Relaxed structures from a DFT study of these cases:
- an N dangling bond (backed by two Si) with O in place of the N near the interface of nitrided SiO2 on Si0.75Ge0.25(110) strained to Si
- an N dangling bond (backed by two Si) near the interface of nitrided SiO2 on Si0.75Ge0.25(110) strained to Si

They can include metastable forms and reference structures, such as a clean host or a free molecule. Learned potentials proposed many of the starting structures, and made any amorphous part.

A periodic cell (Ge24H3N7O69Si131), relaxed in HSE06:
234
Lattice="10.8886 0 0 0 11.5491 0 -0.7137 -0.4219 31.6983" pbc="T T T"
Si 1.347 7.793 0.52
Si 2.498 5.651 0.691
Si 7.749 1.777 0.88
Si 7.953 5.528 0.933
Si 6.69 7.509 0.914
Si 2.816 9.558 0.881
Si 6.537 11.347 0.939
Si 7.963 9.469 1.04
Si 1.268 11.38 0.962
Si 2.362 1.931 1.081
Si 1.039 3.871 1.1
Si 6.513 3.708 1.159
Ge 10.794 7.62 2.617
Si 9.305 1.787 2.722
Si 3.764 5.733 2.745
Si 9.312 5.711 2.833
Si 3.783 1.755 2.95
Ge 5.299 7.546 2.865
Si 3.948 9.509 2.901
Si 9.358 9.535 2.902
Si 5.216 11.435 2.886
Si 10.734 11.443 2.873
Ge 5.092 3.759 3.01
Si 10.577 3.764 2.958
Si 7.941 1.814 4.683
Si 2.489 5.685 4.727
Si 1.124 7.577 4.73
Si 1.135 3.769 4.803
Si 6.623 3.763 4.838
Si 7.98 5.694 4.788
Ge 2.51 9.504 4.808
Ge 7.97 9.517 4.846
Si 6.579 11.468 4.795
Ge 2.456 1.793 4.896
Si 6.599 7.564 4.856
Si 1.083 11.417 4.853
Ge 9.273 1.795 6.69
Si 3.883 5.666 6.66
Si 9.316 5.706 6.717
Si 10.675 7.608 6.696
Ge 3.908 1.823 6.838
Si 5.282 3.773 6.76
Ge 10.692 3.768 6.77
Si 5.23 7.591 6.759
Si 3.894 9.515 6.769
Si 9.308 9.502 6.815
Si 5.275 11.416 6.765
Si 10.65 11.402 6.767
Ge 2.518 5.671 8.64
Si 1.134 7.618 8.643
Ge 1.146 -0.114 8.714
Si 7.937 1.805 8.684
Si 1.151 3.72 8.732
Si 6.592 3.724 8.691
Ge 7.95 5.681 8.675
Si 6.56 7.618 8.707
Si 2.536 9.493 8.69
Si 7.955 9.51 8.736
Si 6.606 11.427 8.707
Si 2.516 1.833 8.775
Si 9.299 1.8 10.614
Si -0.193 3.69 10.648
Ge 5.223 3.743 10.644
Si 3.876 5.702 10.6
Si -0.174 7.642 10.618
Si 5.228 7.602 10.642
Si 3.837 9.477 10.648
Si -0.227 -0.113 10.672
Ge 5.217 -0.124 10.677
Si 3.828 1.814 10.708
Ge 9.364 5.674 10.659
Si 9.316 9.518 10.659
Si 7.938 1.799 12.536
Ge 2.479 5.68 12.531
Si 1.163 -0.122 12.576
Si 1.139 3.695 12.578
Si 6.591 3.697 12.59
Ge 7.931 5.671 12.637
Si 1.113 7.641 12.589
Si 6.543 7.606 12.586
Si 2.521 9.519 12.594
Ge 7.958 9.516 12.641
Si 6.577 -0.089 12.659
Si 2.518 1.788 12.659
Ge -0.18 -0.148 14.547
Ge 9.277 1.806 14.503
Si 5.227 3.67 14.485
Si -0.243 3.751 14.466
Ge 3.924 5.66 14.492
Si -0.227 7.602 14.535
Si 5.252 7.651 14.531
Si 3.891 9.562 14.52
Si 5.283 -0.114 14.644
Si 3.859 1.767 14.619
Si 9.332 5.674 14.571
Si 9.305 9.496 14.626
Si 1.102 3.729 16.351
Si 6.526 3.696 16.403
Si 2.49 5.599 16.372
Ge 1.267 7.624 16.406
Si 6.655 7.67 16.421
Si 2.418 1.819 16.509
Ge 7.918 1.788 16.528
Ge 7.901 5.648 16.503
Si 2.575 9.601 16.453
Si 1.101 -0.127 16.559
Si 8.065 9.522 16.634
Si 6.573 -0.198 16.671
Si 3.912 5.644 18.183
Si 5.205 7.571 18.212
Si 5.199 3.719 18.304
Si -0.168 3.782 18.293
Si 9.434 5.712 18.314
Si 3.734 1.786 18.447
Si 9.337 1.877 18.435
Si -0.017 7.518 18.377
Si -0.254 -0.062 18.531
Si 3.787 9.387 18.455
Si 5.06 -0.103 18.555
Si 9.471 9.394 18.598
O 0.933 3.981 19.517
O 6.319 4.007 19.513
O 3.184 5.853 19.644
O 2.731 8.912 19.643
H 8.485 1.938 19.653
O 5.934 7.468 19.678
O 0.71 0.238 19.828
O 9.059 5.936 19.926
N 0.642 7.106 19.983
O 8.614 9.055 19.969
O 5.612 0.405 20.076
N 3.149 1.417 20.105
Si 1.85 8.079 20.746
Si 1.653 1.053 20.847
Si 4.606 1.292 21.042
Si 10.276 6.352 20.956
Si 1.039 3.923 21.14
Si 5.986 4.042 21.107
Si 3.436 5.692 21.237
O 4.941 2.849 21.316
Si 5.905 7.141 21.255
O 0.893 2.349 21.489
N 5.18 5.553 21.521
Si 8.53 8.475 21.488
O 1.113 9.245 21.605
O 2.501 4.435 21.655
O 7.414 7.333 21.722
N -0.229 4.895 21.815
O 7.316 3.569 21.914
N 2.821 7.172 21.902
O 9.822 7.588 21.912
O 2.003 0.119 22.104
O 5.136 8.297 22.095
O 8.277 9.778 22.383
O 4.669 0.667 22.523
O 8.23 0.922 22.536
Si 1.715 10.227 22.73
Si 7.794 2.439 23
Si 3.804 8.127 22.994
O 3.083 9.545 23.263
Si 8.037 11.041 23.335
Si 9.999 4.516 23.378
O 9.164 3.115 23.565
Si 5.507 0.769 23.905
O 6.472 2.117 23.945
O 8.976 5.666 23.868
O 0.677 10.427 23.914
O 6.535 11.061 23.947
O 0.464 4.478 24.279
O 4.227 7.562 24.456
O 9.061 10.871 24.561
O 6.737 6.834 24.755
O 4.413 0.678 25.104
Si -0.341 10.624 25.119
Si 8.151 6.156 25.178
Si 5.317 6.985 25.513
O 0.774 6.818 25.619
Si 0.909 5.186 25.653
O 4.797 5.534 25.945
O 9.034 7.295 25.902
O 0.039 0.403 25.966
O 2.374 4.644 26.073
H 7.88 5.023 26.071
O -0.224 9.302 26.051
Si -0.38 7.724 26.367
Si 4.125 -0.064 26.517
O 4.966 10.13 26.528
O -0.25 4.748 26.695
Si 3.803 4.697 26.866
O 5.532 7.755 26.934
O 2.602 11.065 26.923
O 4.603 3.307 27.103
Si -0.439 0.795 27.457
O 8.963 0.155 27.606
O 4.699 0.831 27.719
O -0.458 2.375 27.713
Si 5.612 9.193 27.66
O 7.138 9.684 27.875
O -0.273 7.467 27.961
Si -0.201 3.923 28.064
O 3.547 5.333 28.337
Si 4.794 2.293 28.352
Si 1.902 10.744 28.369
O 0.608 0.142 28.508
O 1.49 9.197 28.619
Si 8.196 10.669 28.578
O 1.247 4.16 28.716
O 9.596 4.54 29.082
O 4.814 9.241 29.095
O 6.152 2.279 29.229
Si 0.692 7.893 29.179
O 9.333 9.74 29.247
O 3.582 2.666 29.342
Si 2.292 5.215 29.359
O 1.734 6.71 29.489
O 2.962 11.063 29.55
O 7.439 0.006 29.694
O 8.558 2.416 29.997
Si 7.235 1.531 30.2
Si 3.995 10.044 30.267
Si 9.11 3.854 30.457
N -0.104 8.048 30.715
Si 9.678 9.365 30.773
Si 3.428 3.11 30.879
N 2.622 4.638 30.942
O 8.077 4.83 31.223
O 4.981 10.905 31.212
O 3.137 9.089 31.27
O -0.535 3.51 31.404
H 5.089 7.133 31.417
O 4.882 3.342 31.503
O 8.296 8.963 31.477
O -0.555 10.684 31.461
O 2.696 1.856 31.565

A periodic cell (Ge24H3N7O69Si131, charge +1, net moment 1 μB), relaxed in HSE06:
234
Lattice="10.8886 0 0 0 11.5491 0 -0.7137 -0.4219 31.6983" pbc="T T T"
Si 1.349 7.793 0.506
Si 2.499 5.65 0.68
Si 7.752 1.777 0.873
Si 7.95 5.529 0.924
Si 6.687 7.51 0.906
Si 2.817 9.558 0.873
Si 6.537 11.351 0.931
Si 7.96 9.468 1.032
Si 1.266 11.378 0.952
Si 2.357 1.931 1.072
Si 1.037 3.874 1.091
Si 6.514 3.707 1.152
Ge 10.795 7.62 2.605
Si 9.303 1.788 2.714
Si 3.765 5.734 2.737
Si 9.312 5.713 2.823
Si 3.779 1.758 2.943
Ge 5.298 7.546 2.859
Si 3.946 9.511 2.896
Si 9.356 9.536 2.896
Si 5.215 11.436 2.882
Si 10.733 11.442 2.865
Ge 5.091 3.757 3.004
Si 10.576 3.763 2.951
Si 7.942 1.813 4.677
Si 2.49 5.685 4.718
Si 1.121 7.579 4.719
Si 1.132 3.774 4.795
Si 6.62 3.765 4.831
Si 7.981 5.692 4.777
Si 6.599 7.568 4.85
Ge 2.51 9.502 4.802
Ge 7.971 9.516 4.839
Si 1.08 11.419 4.847
Si 6.577 11.471 4.79
Ge 2.454 1.792 4.892
Ge 9.271 1.798 6.684
Si 3.879 5.67 6.652
Si 9.313 5.711 6.709
Si 10.678 7.605 6.689
Ge 3.905 1.827 6.833
Si 5.281 3.773 6.754
Ge 10.692 3.764 6.765
Si 5.232 7.589 6.753
Si 3.891 9.519 6.765
Si 9.306 9.505 6.811
Si 5.276 11.414 6.761
Si 10.652 11.4 6.764
Ge 2.521 5.669 8.635
Si 1.13 7.622 8.64
Ge 1.143 -0.109 8.712
Si 7.939 1.802 8.682
Si 1.148 3.725 8.729
Si 6.59 3.728 8.684
Ge 7.952 5.678 8.669
Si 6.557 7.624 8.704
Si 2.538 9.489 8.688
Si 7.958 9.507 8.734
Si 6.602 11.432 8.704
Si 2.519 1.829 8.774
Si 9.297 1.804 10.613
Si -0.192 3.687 10.647
Ge 5.227 3.739 10.643
Si 3.873 5.707 10.598
Si -0.171 7.637 10.618
Si 5.232 7.598 10.642
Si 3.833 9.482 10.649
Si -0.225 -0.116 10.674
Ge 5.221 -0.129 10.679
Si 3.825 1.819 10.71
Ge 9.359 5.678 10.657
Si 9.313 9.522 10.661
Si 7.94 1.796 12.539
Ge 2.483 5.675 12.532
Si 1.16 -0.117 12.579
Si 1.136 3.699 12.578
Si 6.587 3.703 12.593
Ge 7.936 5.667 12.64
Si 1.113 7.644 12.591
Si 6.542 7.609 12.589
Si 2.522 9.517 12.599
Ge 7.961 9.512 12.645
Si 6.574 -0.084 12.664
Si 2.519 1.786 12.663
Ge 9.273 1.811 14.509
Si -0.241 3.748 14.47
Si 5.227 3.666 14.491
Ge 3.921 5.663 14.499
Si -0.222 7.596 14.54
Si 5.256 7.647 14.538
Si 3.891 9.564 14.524
Ge -0.179 -0.151 14.554
Si 3.854 1.769 14.625
Si 9.329 5.677 14.579
Si 9.304 9.498 14.633
Si 5.284 -0.116 14.65
Si 1.098 3.729 16.358
Si 6.525 3.698 16.408
Si 2.489 5.594 16.379
Ge 1.266 7.626 16.414
Si 6.655 7.673 16.429
Si 2.42 1.816 16.519
Ge 7.92 1.785 16.538
Ge 7.903 5.646 16.512
Si 2.577 9.599 16.457
Si 1.098 -0.125 16.565
Si 8.069 9.52 16.642
Si 6.57 -0.196 16.678
Si 3.91 5.644 18.192
Si 5.206 7.57 18.221
Si 5.205 3.717 18.313
Si -0.167 3.778 18.305
Si 9.434 5.711 18.323
Si 9.336 1.875 18.447
Si -0.014 7.514 18.388
Si -0.253 -0.065 18.542
Si 3.732 1.791 18.458
Si 3.783 9.388 18.463
Si 5.06 -0.103 18.565
Si 9.471 9.392 18.61
O 0.935 3.98 19.522
O 6.322 4.013 19.516
O 3.185 5.844 19.649
O 2.727 8.904 19.641
H 8.477 1.93 19.66
O 5.931 7.473 19.686
O 0.715 0.239 19.828
O 9.059 5.935 19.93
N 0.642 7.104 19.988
O 8.615 9.049 19.973
O 5.614 0.408 20.077
N 3.151 1.414 20.107
Si 1.85 8.078 20.756
Si 1.656 1.052 20.854
Si 10.275 6.349 20.966
Si 4.608 1.294 21.05
Si 1.039 3.922 21.149
Si 5.99 4.044 21.114
Si 3.437 5.69 21.246
O 4.94 2.852 21.309
Si 5.905 7.143 21.265
O 0.894 2.347 21.49
N 5.181 5.553 21.524
Si 8.529 8.476 21.498
O 1.114 9.248 21.605
O 2.502 4.433 21.66
O 7.415 7.331 21.724
N -0.231 4.892 21.818
O 7.318 3.566 21.916
N 2.823 7.171 21.905
O 9.823 7.589 21.916
O 2.013 0.115 22.104
O 5.134 8.299 22.1
O 8.274 9.781 22.384
O 4.673 0.669 22.526
O 8.23 0.921 22.543
Si 1.715 10.227 22.737
Si 7.795 2.437 23.009
Si 3.803 8.126 23.005
O 3.079 9.541 23.272
Si 8.036 11.041 23.344
Si 9.999 4.514 23.386
O 9.165 3.113 23.57
Si 5.507 0.771 23.913
O 6.471 2.12 23.949
O 8.977 5.666 23.87
O 0.67 10.436 23.91
O 6.532 11.062 23.953
O 0.47 4.476 24.276
O 4.227 7.555 24.46
O 9.058 10.865 24.569
O 6.74 6.838 24.755
O 4.409 0.681 25.106
Si -0.341 10.627 25.123
Si 8.155 6.16 25.182
Si 5.322 6.981 25.517
Si 0.915 5.188 25.649
O 0.78 6.82 25.611
O 4.807 5.528 25.946
O 9.041 7.303 25.896
O 0.037 0.407 25.966
O 2.379 4.646 26.07
H 7.884 5.03 26.077
O -0.212 9.305 26.052
Si -0.372 7.726 26.361
Si 4.122 -0.065 26.517
O 4.952 10.123 26.522
O -0.247 4.753 26.69
Si 3.807 4.693 26.862
O 5.532 7.751 26.937
O 2.597 11.074 26.926
O 4.601 3.299 27.099
Si -0.442 0.8 27.457
O 8.96 0.161 27.606
O 4.707 0.822 27.721
O -0.46 2.38 27.714
Si 5.608 9.193 27.655
O 7.131 9.693 27.867
O -0.262 7.463 27.955
Si -0.201 3.928 28.058
Si 4.795 2.287 28.347
O 3.551 5.329 28.335
Si 1.897 10.751 28.37
O 0.601 0.145 28.511
O 1.491 9.202 28.623
Si 8.193 10.67 28.571
O 1.245 4.165 28.716
O 9.594 4.547 29.076
O 4.812 9.245 29.093
O 6.152 2.281 29.228
Si 0.698 7.894 29.172
O 9.327 9.735 29.24
O 3.582 2.659 29.339
Si 2.294 5.217 29.352
O 1.743 6.715 29.494
O 2.957 11.069 29.554
O 7.441 0.004 29.696
O 8.56 2.418 29.997
Si 7.237 1.531 30.19
Si 3.994 10.05 30.26
Si 9.107 3.86 30.448
N -0.104 8.047 30.71
Si 9.675 9.361 30.763
Si 3.428 3.107 30.872
N 2.623 4.637 30.938
O 8.071 4.834 31.216
O 4.979 10.911 31.21
O 3.143 9.092 31.271
O -0.542 3.521 31.404
H 5.08 7.131 31.415
O 4.88 3.341 31.503
O 8.298 8.957 31.477
O -0.56 10.681 31.458
O 2.698 1.857 31.566
